Relaxed structures: amorphous Zr77Y23 oxide

A learned potential made each cell by melting and quenching, and DFT then relaxed it at 0 K.

A cell of the glass, with its volume free (O66Y8Zr27), relaxed in r2SCAN+rVV10:
101
Lattice="10.9701 0 0 0 10.9701 0 0 0 10.9701" pbc="T T T"
O 7.426 8.345 0.006
O 10.754 8.231 0.142
O 1.769 6.285 0.27
Y 6.376 1.783 0.428
Zr 8.233 4.702 0.372
O 5.297 5.405 0.362
O 5.123 9.49 0.489
O 3.81 3.185 0.657
Y 9.116 9.562 0.731
Zr 5.753 7.405 0.832
Zr 0.087 1.6 0.923
Zr 0.376 4.902 0.93
Zr 3.434 5.197 1.159
O 7.386 0.04 1.32
O 2.414 9.451 1.266
O 9.911 3.596 1.497
O 7.479 6.233 1.525
O 1.943 1.141 1.635
O 7.4 3.307 1.666
Zr 1.021 8.043 1.698
O 4.948 1.069 1.895
O 3.874 7.001 1.885
O 0.029 9.947 2.213
O 9.79 1.263 2.449
O 1.905 4.125 2.354
Zr 5.873 10.299 2.517
Zr 3.599 2.373 2.599
O 0.365 6.216 2.557
O 6.069 8.226 2.743
O 8.889 8.637 2.818
O 4.38 4.328 2.891
Zr 1.941 10.605 3.214
Zr 8.877 2.956 3.278
Zr 7.758 7.103 3.4
O 3.974 10.031 3.489
O 1.73 8.514 3.724
O 8.517 5.262 3.839
Zr 9.587 10.443 3.875
Y 3.96 7.832 3.965
O 2.466 1.51 4.093
O 7.185 10.49 4.061
Zr 1.178 4.959 4.191
O 4.905 2.182 4.282
O 10.432 3.68 4.411
O 5.817 6.294 4.434
Zr 5.6 4.201 4.481
O 7.293 3.134 4.57
O 0.448 10.967 4.586
O 9.042 1.288 4.846
O 2.6 6.166 4.987
O 10.932 6.156 5.34
Y 6.814 1.168 5.356
O 8.079 7.246 5.53
O 9.799 9.181 5.519
O 1.742 3.592 5.763
Zr 9.193 5.31 5.806
Y 0.913 8.094 5.783
Zr 3.388 2.01 5.882
Y 10.937 1.957 5.887
O 4.45 3.917 6.059
O 4.654 8.221 6.059
Zr 6.177 6.917 6.377
O 4.931 0.777 6.498
O 7.092 5.023 6.737
O 1.783 1.011 6.758
O 2.363 9.423 6.788
O 9.504 3.695 7.058
Y 2.818 4.997 7.091
Zr 8.987 8.474 7.221
O 7.383 1.702 7.516
O 4.631 6.225 7.623
O 10.342 0.737 7.749
O 9.627 6.656 7.659
O 1.944 6.909 7.715
O 6.915 8.314 7.673
Zr 3.602 8.27 7.884
O 10.927 8.919 7.926
O 3.492 2.41 8.032
Zr 1.192 10.606 8.087
Zr 7.798 3.672 8.177
Zr 5.282 1.269 8.386
O 4.625 10.001 8.725
O 8.556 9.733 8.941
Zr 8.825 0.799 9.029
O 5.817 3.22 9.056
Zr 5.244 5.258 9.333
Y 0.342 7.168 9.29
O 2.279 9.027 9.408
O 3.282 4.644 9.467
Zr 6.49 9.262 9.475
O 6.768 0.394 9.629
O 7.361 5.209 9.565
O 5.159 7.478 9.742
O 1.826 0.667 9.784
O 8.456 2.735 9.935
Zr 2.823 2.571 9.958
O 4.324 1.138 10.253
O 9.975 5.561 10.61
Zr 3.337 10.249 10.645
O 10.001 0.437 10.666
O 0.996 3.177 10.803
